Relaxed structures from a DFT study of Cl substituting for Si at the coincidence interface of B20 CoSi(001) with N-terminated TiN(111)

They can include metastable forms and reference structures, such as a clean host or a free molecule. Learned potentials proposed many of the starting structures, and made any amorphous part.

A slab (ClCo72N60Si71Ti45, net moment 3.5 μB), relaxed in r2SCAN with the first 54 atoms held:
249
Lattice="8.7644 0 0 -4.3822 13.1466 0 0 0 33.54" pbc="T T F"
Ti 0.09 1.75 12.358
Ti 4.493 4.379 12.439
Ti 5.977 6.956 12.363
Ti 0.124 12.297 12.391
Ti 3.074 1.722 12.526
Ti 6.015 1.684 12.485
Ti -1.369 4.309 12.524
Ti 1.597 4.384 12.499
Ti 3.064 6.923 12.493
Ti 0.034 7.047 12.517
Ti 1.582 9.596 12.526
Ti 4.477 9.56 12.533
Ti -2.784 12.291 12.535
Ti -1.312 9.662 12.608
Ti 3.059 12.15 12.653
N 1.532 2.603 13.435
N 5.948 5.239 13.408
N 1.576 13.132 13.424
N 3.077 0.031 13.474
N 4.574 2.638 13.506
N 7.462 2.602 13.509
N 3.011 5.203 13.504
N 0.084 5.272 13.478
N 4.559 7.703 13.53
N 0.142 0.105 13.58
N -1.406 7.953 13.558
N 3.033 10.432 13.644
N 0.186 10.664 13.57
N 1.567 7.877 13.677
N -2.846 10.471 13.704
Co 2.188 0.262 15.104
Si 5.294 2.733 15.118
Si 1.304 2.799 15.143
Si 5.327 7.133 15.095
Co -2.133 9.058 15.113
Co 2.132 9.245 15.105
Si 0.887 11.247 15.142
Co 6.234 0.248 15.21
Si -0.209 4.94 15.222
Co 2.172 4.979 15.244
Co 6.237 5.01 15.233
Si 1.281 7.085 15.272
Si -3.098 11.272 15.275
Si 8.546 0.301 15.36
Co 7.627 2.656 15.5
Co 3.392 11.308 16.004
Si 4.17 0.264 16.083
Si 4.188 4.735 16.123
Si -0.113 9.065 16.114
Si 4.215 9.076 16.132
Co -0.956 6.961 16.166
Co 3.294 2.582 16.253
Co 3.347 6.999 16.317
Co -1.056 11.274 16.318
N 0.122 0.021 6.531
N 3.042 0.026 6.529
N 5.964 0.025 6.524
N 1.582 2.661 6.504
N 4.502 2.661 6.503
N 7.426 2.661 6.5
N 0.123 5.304 6.514
N 3.039 5.303 6.512
N 5.963 5.306 6.503
N -1.339 7.935 6.531
N 1.583 7.93 6.54
N 4.499 7.934 6.536
N -2.802 10.549 6.549
N 0.122 10.549 6.544
N 3.043 10.546 6.552
Ti 1.579 0.946 7.275
Ti 4.505 0.944 7.272
Ti 7.427 0.946 7.271
Ti 0.122 3.581 7.26
Ti 3.042 3.582 7.263
Ti 5.963 3.582 7.252
Ti -1.34 6.212 7.279
Ti 1.581 6.21 7.294
Ti 4.503 6.208 7.279
Ti -2.804 8.829 7.312
Ti 0.122 8.83 7.309
Ti 3.042 8.832 7.323
Ti -1.34 11.456 7.306
Ti 1.583 11.458 7.309
Ti 4.502 11.454 7.323
N 0.121 1.744 8.816
N 3.042 1.745 8.82
N 5.964 1.741 8.814
N -1.342 4.372 8.8
N 1.583 4.37 8.813
N 4.5 4.38 8.802
N 0.119 7.014 8.837
N 3.034 7.011 8.837
N 5.969 7.016 8.82
N 0.123 12.251 8.841
N 3.046 12.251 8.844
N -1.337 9.64 8.859
N 1.577 9.632 8.869
N 4.504 9.639 8.858
N -2.802 12.255 8.854
Ti 3.028 0 9.935
Ti 1.578 2.637 9.912
Ti 4.504 2.636 9.935
Ti 7.42 2.666 9.882
Ti 3.038 5.276 9.928
Ti 5.96 5.293 9.919
Ti 1.61 13.14 9.945
Ti 0.119 5.291 9.973
Ti -1.337 7.916 9.954
Ti 1.584 7.895 10.007
Ti 4.485 7.901 9.986
Ti -2.807 10.496 10.02
Ti 0.127 10.52 9.97
Ti 3.053 10.496 10.022
Ti -4.267 13.12 9.984
N 0.106 3.502 11.142
N 5.969 3.494 11.139
N 1.592 0.863 11.187
N 4.505 0.898 11.166
N 7.428 0.865 11.156
N 3.038 3.496 11.169
N -1.326 6.144 11.161
N 1.559 6.131 11.203
N 4.488 6.108 11.163
N -2.799 8.778 11.224
N 0.11 8.78 11.246
N -1.351 11.396 11.216
N 1.608 11.383 11.21
N 3.036 8.729 11.258
N 4.5 11.371 11.272
Co 1.008 1.594 17.076
Co 5.558 1.696 17.279
Si 6.506 3.891 17.302
Si 1.96 3.914 17.408
Co 1.144 6.014 17.407
Si -2.329 8.254 17.445
Co -3.236 10.381 17.395
Co 1.186 10.422 17.413
Si 2.045 12.642 17.383
Si -2.401 12.691 17.406
Co 5.551 6.049 17.458
Si 2.025 8.309 17.489
Si 7.747 1.694 18.06
Si -0.956 6.026 18.23
Si 3.408 1.665 18.256
Co 4.33 3.819 18.325
Si 3.413 6.058 18.33
Si -0.955 10.44 18.343
Si 3.385 10.485 18.257
Co -0.091 12.606 18.333
Co 4.274 12.583 18.309
Co -0.115 3.779 18.35
Co -0.087 8.192 18.352
Co 4.301 8.222 18.368
Co 6.481 0.378 19.546
Co 2.061 0.374 19.568
Si 1.201 2.478 19.605
Si 5.617 2.478 19.592
Co 2.076 4.724 19.583
Co 6.481 4.722 19.552
Co -2.3 9.127 19.611
Co 2.08 9.143 19.622
Si 1.217 6.875 19.661
Si 5.611 6.88 19.664
Si -3.174 11.278 19.652
Si 1.219 11.288 19.654
Si 8.595 0.325 20.434
Si 4.222 0.319 20.454
Co 3.346 2.541 20.479
Co 7.719 2.557 20.488
Si -0.151 4.686 20.458
Si 4.228 4.679 20.459
Co -1.025 6.921 20.515
Co 3.353 6.931 20.524
Si -0.157 9.075 20.488
Si 4.219 9.092 20.483
Co -1.026 11.324 20.528
Co 3.351 11.329 20.517
Co 1.15 1.632 21.769
Co 5.553 1.621 21.77
Si 2.034 3.862 21.826
Si 6.422 3.861 21.836
Co 1.164 6.01 21.794
Co 5.546 6 21.781
Si -2.344 8.258 21.841
Si 2.038 8.263 21.849
Co -3.229 10.411 21.8
Co 1.158 10.409 21.803
Si -2.36 12.643 21.834
Si 2.04 12.647 21.844
Si 3.405 1.685 22.639
Si 7.794 1.677 22.65
Si -0.972 6.06 22.644
Si 3.41 6.06 22.648
Co -0.1 3.822 22.696
Co 4.279 3.821 22.694
Co -0.103 8.211 22.712
Co 4.277 8.212 22.704
Si -0.979 10.461 22.672
Si 3.406 10.462 22.673
Co -0.101 12.604 22.715
Co 4.267 12.592 22.721
Co 2.087 0.375 23.947
Co 6.494 0.37 23.995
Si 1.203 2.498 24.049
Si 5.588 2.499 24.038
Co 2.095 4.751 23.968
Co 6.477 4.756 23.965
Si 1.211 6.896 24.048
Si 5.593 6.894 24.039
Co -2.285 9.127 23.967
Co 2.101 9.141 23.987
Si -3.158 11.306 24.094
Si 1.202 11.285 24.072
Si 4.229 4.7 24.847
Si 4.237 9.064 24.849
Si 4.137 0.308 24.903
Si 8.659 0.278 24.947
Co 7.719 2.545 24.853
Co 3.342 2.561 24.857
Si -0.16 4.689 24.852
Co -1.038 6.917 24.856
Co 3.342 6.917 24.861
Si -0.164 9.078 24.86
Co -1.037 11.291 24.873
Co 3.341 11.328 24.915
Co 5.574 1.605 26.139
Co 1.202 5.983 26.139
Co 5.592 5.995 26.135
Co -3.2 10.32 26.146
Co 1.216 1.675 26.163
Co 1.184 10.369 26.17
Si 6.463 3.849 26.393
Si 2.09 3.858 26.449
Si -2.314 8.203 26.415
Si 2.064 8.202 26.415
Si 2.011 12.609 26.438
Si 7.805 1.647 26.994
Si 3.421 1.674 27.036
Co -0.119 3.796 26.98
Co 4.288 3.807 26.958
Si -0.944 5.987 27.019
Si 3.445 5.985 27.023
Co -0.121 8.149 26.976
Co 4.253 8.143 26.976
Si -0.987 10.332 26.978
Si 3.393 10.302 26.991
Co -0.2 12.558 26.976
Co 4.139 12.496 27.106
Cl -3.88 12.6 29.093

A slab (ClCo72N60Si71Ti45, net moment 1.6 μB), relaxed in r2SCAN with the first 54 atoms held:
249
Lattice="8.7644 0 0 -4.3822 13.1466 0 0 0 33.54" pbc="T T F"
Ti 0.09 1.75 12.358
Ti 4.493 4.379 12.439
Ti 5.977 6.956 12.363
Ti 0.124 12.297 12.391
Ti 3.074 1.722 12.526
Ti 6.015 1.684 12.485
Ti -1.369 4.309 12.524
Ti 1.597 4.384 12.499
Ti 3.064 6.923 12.493
Ti 0.034 7.047 12.517
Ti 1.582 9.596 12.526
Ti 4.477 9.56 12.533
Ti -2.784 12.291 12.535
Ti -1.312 9.662 12.608
Ti 3.059 12.15 12.653
N 1.532 2.603 13.435
N 5.948 5.239 13.408
N 1.576 13.132 13.424
N 3.077 0.031 13.474
N 4.574 2.638 13.506
N 7.462 2.602 13.509
N 3.011 5.203 13.504
N 0.084 5.272 13.478
N 4.559 7.703 13.53
N 0.142 0.105 13.58
N -1.406 7.953 13.558
N 3.033 10.432 13.644
N 0.186 10.664 13.57
N 1.567 7.877 13.677
N -2.846 10.471 13.704
Co 2.188 0.262 15.104
Si 5.294 2.733 15.118
Si 1.304 2.799 15.143
Si 5.327 7.133 15.095
Co -2.133 9.058 15.113
Co 2.132 9.245 15.105
Si 0.887 11.247 15.142
Co 6.234 0.248 15.21
Si -0.209 4.94 15.222
Co 2.172 4.979 15.244
Co 6.237 5.01 15.233
Si 1.281 7.085 15.272
Si -3.098 11.272 15.275
Si 8.546 0.301 15.36
Co 7.627 2.656 15.5
Co 3.392 11.308 16.004
Si 4.17 0.264 16.083
Si 4.188 4.735 16.123
Si -0.113 9.065 16.114
Si 4.215 9.076 16.132
Co -0.956 6.961 16.166
Co 3.294 2.582 16.253
Co 3.347 6.999 16.317
Co -1.056 11.274 16.318
Cl 5.966 5.317 4.747
N 5.963 5.29 6.448
N 0.125 0.018 6.526
N 3.037 0.023 6.524
N 5.964 0.02 6.521
N 1.581 2.672 6.505
N 4.509 2.655 6.51
N 7.416 2.655 6.508
N 0.111 5.318 6.52
N 3.05 5.318 6.518
N -1.332 7.922 6.54
N 1.582 7.935 6.539
N 4.492 7.922 6.544
N -2.802 10.539 6.547
N 0.121 10.55 6.541
N 3.044 10.547 6.548
Ti 1.578 0.949 7.277
Ti 4.5 0.924 7.281
Ti 7.431 0.927 7.281
Ti 5.961 3.491 7.319
Ti 0.12 3.587 7.269
Ti 3.041 3.587 7.271
Ti 1.58 6.221 7.304
Ti -1.285 6.256 7.347
Ti 4.446 6.251 7.349
Ti -2.804 8.833 7.322
Ti 0.13 8.844 7.321
Ti 3.034 8.846 7.333
Ti -1.342 11.454 7.31
Ti 1.583 11.459 7.314
Ti 4.504 11.453 7.326
N 0.121 1.744 8.811
N 3.041 1.745 8.813
N 5.964 1.753 8.79
N -1.349 4.375 8.793
N 1.582 4.368 8.804
N 4.507 4.384 8.793
N 0.117 7.009 8.82
N 3.037 7.007 8.819
N 5.969 7.002 8.807
N -2.802 12.254 8.847
N 0.121 12.256 8.83
N 3.047 12.256 8.833
N -1.339 9.637 8.851
N 1.577 9.632 8.857
N 4.505 9.636 8.851
Ti 3.026 -0.001 9.938
Ti 5.99 0.003 9.948
Ti 1.579 2.627 9.914
Ti 7.426 2.657 9.905
Ti 3.036 5.258 9.948
Ti 5.961 5.284 9.923
Ti 4.498 2.635 9.951
Ti 0.118 5.27 9.988
Ti -1.339 7.921 9.971
Ti 1.584 7.883 10.014
Ti 4.488 7.9 9.998
Ti -2.807 10.496 10.021
Ti 0.127 10.522 9.974
Ti 3.052 10.498 10.021
Ti -4.266 13.117 9.986
N 0.108 3.504 11.145
N 5.969 3.49 11.144
N 1.592 0.861 11.188
N 4.506 0.896 11.166
N 7.426 0.865 11.154
N 3.037 3.494 11.172
N -1.324 6.141 11.164
N 1.559 6.133 11.206
N 4.486 6.107 11.166
N -2.798 8.779 11.226
N 0.11 8.782 11.245
N -1.351 11.395 11.215
N 1.608 11.382 11.207
N 3.035 8.731 11.257
N 4.499 11.371 11.27
Co 1.007 1.595 17.076
Co 5.558 1.698 17.28
Si 6.507 3.892 17.304
Si 1.959 3.913 17.409
Co 1.143 6.013 17.41
Si -2.33 8.253 17.445
Co -3.235 10.38 17.394
Co 1.186 10.421 17.412
Si 2.046 12.642 17.382
Si -2.401 12.692 17.404
Co 5.551 6.048 17.461
Si 2.024 8.308 17.489
Si 7.748 1.697 18.059
Si -0.957 6.026 18.233
Si 3.408 1.668 18.256
Co 4.329 3.821 18.328
Si 3.412 6.058 18.332
Si -0.956 10.438 18.34
Si 3.386 10.484 18.254
Co -0.092 12.608 18.332
Co 4.274 12.585 18.307
Co -0.116 3.783 18.354
Co -0.087 8.189 18.352
Co 4.3 8.219 18.368
Co 6.48 0.384 19.541
Co 2.058 0.378 19.564
Si 1.199 2.481 19.61
Si 5.619 2.486 19.594
Co 2.075 4.724 19.587
Co 6.48 4.725 19.559
Co -2.299 9.123 19.611
Co 2.082 9.14 19.621
Si -3.174 11.277 19.645
Si 1.22 11.288 19.646
Si 1.215 6.872 19.666
Si 5.611 6.88 19.669
Si 4.223 0.326 20.448
Si 8.596 0.331 20.429
Co 3.342 2.547 20.479
Co 7.722 2.566 20.494
Si -0.153 4.688 20.469
Si 4.228 4.681 20.467
Co -1.023 6.92 20.527
Co 3.351 6.926 20.529
Si -0.157 9.071 20.482
Si 4.22 9.085 20.483
Co -1.027 11.326 20.52
Co 3.351 11.328 20.508
Co 1.154 1.638 21.779
Co 5.549 1.637 21.766
Si 2.029 3.865 21.836
Si 6.423 3.87 21.849
Co 1.156 6.005 21.808
Co 5.548 6.003 21.788
Si -2.348 8.253 21.848
Si 2.038 8.254 21.849
Co -3.221 10.405 21.788
Co 1.156 10.403 21.792
Si -2.356 12.65 21.826
Si 2.038 12.655 21.822
Si 3.404 1.688 22.635
Si 7.79 1.692 22.643
Si 3.407 10.455 22.649
Co -0.102 3.837 22.734
Co 4.275 3.821 22.702
Si -0.975 6.067 22.679
Si 3.414 6.062 22.659
Co -0.101 8.213 22.715
Co 4.277 8.21 22.71
Si -0.984 10.455 22.651
Co -0.108 12.6 22.692
Co 4.274 12.601 22.693
Co 2.088 0.381 23.969
Co 6.479 0.377 23.969
Si 5.585 2.511 24.048
Co 2.096 4.757 23.97
Co 6.474 4.754 23.988
Co -2.296 9.138 23.982
Co 2.091 9.143 23.977
Si -3.183 11.281 24.042
Si 1.204 11.287 24.045
Si 1.201 2.522 24.057
Si 1.2 6.891 24.071
Si 5.589 6.882 24.07
Si 4.212 0.31 24.848
Si -0.161 9.093 24.839
Si 8.602 0.305 24.858
Co 3.333 2.538 24.872
Co 7.724 2.534 24.878
Si 4.223 4.695 24.867
Co -1.041 6.937 24.911
Co 3.351 6.92 24.862
Si 4.22 9.073 24.867
Co -1.046 11.308 24.862
Co 3.336 11.303 24.864
Si -0.219 4.745 24.96
Co 5.568 1.584 26.137
Co 1.241 6.002 26.132
Co -3.185 10.385 26.148
Co 1.199 10.372 26.146
Co 1.189 1.605 26.151
Co 5.573 5.955 26.187
Si 6.421 3.783 26.381
Si 2.062 3.864 26.397
Si -2.333 8.241 26.354
Si 2.082 8.215 26.41
Si -2.308 12.609 26.421
Si 2.075 12.597 26.417
Co -0.122 8.157 26.937
Si 3.429 1.6 27.03
Si 7.795 1.568 27.041
Co -0.136 3.739 27.03
Co 4.247 3.77 26.987
Si 3.43 5.984 27.043
Co 4.262 8.167 26.996
Si -0.946 10.393 27.024
Si 3.437 10.376 27.032
Co 4.263 12.54 26.98
Co -0.118 12.552 26.97

A slab (ClCo72N60Si71Ti45, net moment 1.4 μB), relaxed in r2SCAN with the first 54 atoms held:
249
Lattice="8.7644 0 0 -4.3822 13.1466 0 0 0 33.54" pbc="T T F"
Ti 0.09 1.75 12.358
Ti 4.493 4.379 12.439
Ti 5.977 6.956 12.363
Ti 0.124 12.297 12.391
Ti 3.074 1.722 12.526
Ti 6.015 1.684 12.485
Ti -1.369 4.309 12.524
Ti 1.597 4.384 12.499
Ti 3.064 6.923 12.493
Ti 0.034 7.047 12.517
Ti 1.582 9.596 12.526
Ti 4.477 9.56 12.533
Ti -2.784 12.291 12.535
Ti -1.312 9.662 12.608
Ti 3.059 12.15 12.653
N 1.532 2.603 13.435
N 5.948 5.239 13.408
N 1.576 13.132 13.424
N 3.077 0.031 13.474
N 4.574 2.638 13.506
N 7.462 2.602 13.509
N 3.011 5.203 13.504
N 0.084 5.272 13.478
N 4.559 7.703 13.53
N 0.142 0.105 13.58
N -1.406 7.953 13.558
N 3.033 10.432 13.644
N 0.186 10.664 13.57
N 1.567 7.877 13.677
N -2.846 10.471 13.704
Co 2.188 0.262 15.104
Si 5.294 2.733 15.118
Si 1.304 2.799 15.143
Si 5.327 7.133 15.095
Co -2.133 9.058 15.113
Co 2.132 9.245 15.105
Si 0.887 11.247 15.142
Co 6.234 0.248 15.21
Si -0.209 4.94 15.222
Co 2.172 4.979 15.244
Co 6.237 5.01 15.233
Si 1.281 7.085 15.272
Si -3.098 11.272 15.275
Si 8.546 0.301 15.36
Co 7.627 2.656 15.5
Co 3.392 11.308 16.004
Si 4.17 0.264 16.083
Si 4.188 4.735 16.123
Si -0.113 9.065 16.114
Si 4.215 9.076 16.132
Co -0.956 6.961 16.166
Co 3.294 2.582 16.253
Co 3.347 6.999 16.317
Co -1.056 11.274 16.318
Cl 5.968 3.585 3.427
Ti 5.969 3.584 5.628
N 4.5 2.665 6.376
N 7.439 2.664 6.373
N 5.966 5.32 6.387
N 0.112 0.042 6.544
N 3.056 0.048 6.541
N 5.967 0.03 6.534
N 1.588 2.691 6.532
N 0.126 5.301 6.518
N 3.042 5.299 6.518
N -1.339 7.913 6.543
N 4.502 7.912 6.547
N 1.584 7.915 6.551
N 0.125 10.546 6.556
N 3.042 10.543 6.564
N -2.801 10.553 6.56
Ti 4.527 0.996 7.241
Ti 7.41 0.997 7.242
Ti 0.075 3.581 7.246
Ti 1.581 0.968 7.281
Ti 3.103 3.582 7.25
Ti -1.364 6.165 7.263
Ti 1.583 6.206 7.32
Ti 4.532 6.162 7.261
Ti -2.803 8.822 7.313
Ti 0.118 8.818 7.316
Ti 3.048 8.82 7.33
Ti -1.336 11.469 7.306
Ti 1.584 11.455 7.322
Ti 4.501 11.467 7.325
N 0.107 1.772 8.792
N 3.058 1.768 8.799
N 1.582 4.387 8.833
N 0.125 7.021 8.844
N 3.027 7.017 8.846
N 5.968 6.993 8.801
N 5.964 1.679 8.869
N -1.293 4.411 8.857
N 4.451 4.411 8.862
N -1.337 9.634 8.861
N 1.577 9.632 8.873
N 4.506 9.633 8.86
N 0.123 12.239 8.855
N 3.049 12.239 8.859
N -2.801 12.262 8.854
Ti 7.405 2.704 9.817
Ti 3.031 0.005 9.933
Ti 1.577 2.665 9.909
Ti 4.526 2.664 9.869
Ti 3.029 5.292 9.935
Ti 5.954 5.262 9.864
Ti 1.613 13.144 9.943
Ti 0.122 5.307 9.982
Ti -1.336 7.908 9.953
Ti 1.583 7.913 10.015
Ti 4.48 7.898 9.986
Ti -2.806 10.49 10.017
Ti 0.123 10.522 9.972
Ti 3.056 10.495 10.029
Ti -4.271 13.118 9.987
N 0.105 3.497 11.143
N 5.969 3.5 11.124
N 1.592 0.87 11.178
N 4.502 0.899 11.167
N 7.433 0.86 11.162
N 3.036 3.495 11.17
N -1.33 6.149 11.161
N 1.559 6.139 11.219
N 4.495 6.109 11.164
N -2.799 8.775 11.221
N 0.106 8.78 11.25
N -1.353 11.4 11.215
N 1.606 11.374 11.219
N 3.04 8.727 11.261
N 4.503 11.374 11.272
Co 1.008 1.595 17.075
Co 5.558 1.698 17.28
Si 6.506 3.892 17.304
Si 1.959 3.913 17.41
Co 1.143 6.013 17.409
Si -2.33 8.253 17.445
Co -3.235 10.38 17.394
Co 1.186 10.421 17.412
Si 2.045 12.642 17.381
Si -2.401 12.692 17.404
Co 5.551 6.047 17.461
Si 2.025 8.308 17.489
Si 7.748 1.697 18.057
Si -0.957 6.025 18.233
Si 3.408 1.667 18.256
Co 4.329 3.821 18.328
Si 3.412 6.058 18.331
Si -0.956 10.438 18.34
Si 3.385 10.484 18.254
Co -0.092 12.607 18.332
Co 4.274 12.585 18.306
Co -0.116 3.782 18.354
Co -0.087 8.189 18.352
Co 4.3 8.219 18.368
Co 6.48 0.384 19.541
Co 2.058 0.377 19.564
Si 1.198 2.481 19.61
Si 5.618 2.485 19.593
Co 2.075 4.724 19.587
Co 6.48 4.724 19.559
Co -2.299 9.123 19.61
Co 2.081 9.14 19.621
Si -3.174 11.277 19.645
Si 1.219 11.288 19.646
Si 1.215 6.871 19.666
Si 5.611 6.88 19.669
Si 4.223 0.326 20.448
Si 8.596 0.331 20.429
Co 3.342 2.547 20.479
Co 7.722 2.565 20.494
Si -0.153 4.688 20.469
Si 4.228 4.681 20.467
Co -1.023 6.92 20.527
Co 3.351 6.926 20.529
Si -0.157 9.07 20.482
Si 4.22 9.085 20.483
Co -1.027 11.326 20.52
Co 3.35 11.328 20.508
Co 1.153 1.637 21.779
Co 5.549 1.636 21.765
Si 2.028 3.864 21.836
Si 6.423 3.87 21.849
Co 1.155 6.005 21.808
Co 5.548 6.003 21.788
Si -2.348 8.253 21.848
Si 2.038 8.254 21.849
Co -3.222 10.404 21.788
Co 1.156 10.403 21.792
Si -2.356 12.649 21.826
Si 2.037 12.654 21.822
Si 3.403 1.688 22.635
Si 7.789 1.692 22.643
Si 3.406 10.455 22.649
Co -0.102 3.837 22.734
Co 4.274 3.82 22.702
Si -0.975 6.067 22.679
Si 3.413 6.062 22.659
Co -0.101 8.213 22.715
Co 4.277 8.21 22.71
Si -0.984 10.455 22.651
Co -0.108 12.6 22.692
Co 4.274 12.601 22.693
Co 2.088 0.381 23.969
Co 6.478 0.376 23.969
Si 5.585 2.511 24.048
Co 2.096 4.757 23.97
Co 6.474 4.754 23.988
Co -2.296 9.138 23.982
Co 2.091 9.143 23.977
Si -3.183 11.281 24.042
Si 1.204 11.287 24.045
Si 1.201 2.521 24.056
Si 1.2 6.891 24.07
Si 5.589 6.882 24.07
Si 4.211 0.31 24.848
Si -0.161 9.092 24.839
Si 8.602 0.304 24.858
Co 3.333 2.538 24.871
Co 7.724 2.533 24.878
Si 4.223 4.695 24.867
Co -1.041 6.937 24.911
Co 3.351 6.92 24.862
Si 4.22 9.073 24.867
Co -1.047 11.308 24.861
Co 3.336 11.303 24.863
Si -0.219 4.745 24.96
Co 5.568 1.583 26.137
Co 1.241 6.001 26.131
Co -3.186 10.385 26.148
Co 1.199 10.371 26.146
Co 1.188 1.605 26.151
Co 5.573 5.955 26.187
Si 6.42 3.782 26.381
Si 2.062 3.863 26.398
Si -2.334 8.241 26.354
Si 2.082 8.215 26.41
Si -2.309 12.608 26.421
Si 2.075 12.597 26.417
Co -0.123 8.158 26.937
Si 3.428 1.599 27.029
Si 7.794 1.567 27.041
Co -0.136 3.738 27.03
Co 4.247 3.77 26.987
Si 3.43 5.984 27.043
Co 4.262 8.167 26.996
Si -0.946 10.393 27.024
Si 3.437 10.376 27.032
Co 4.263 12.54 26.98
Co -0.119 12.551 26.97
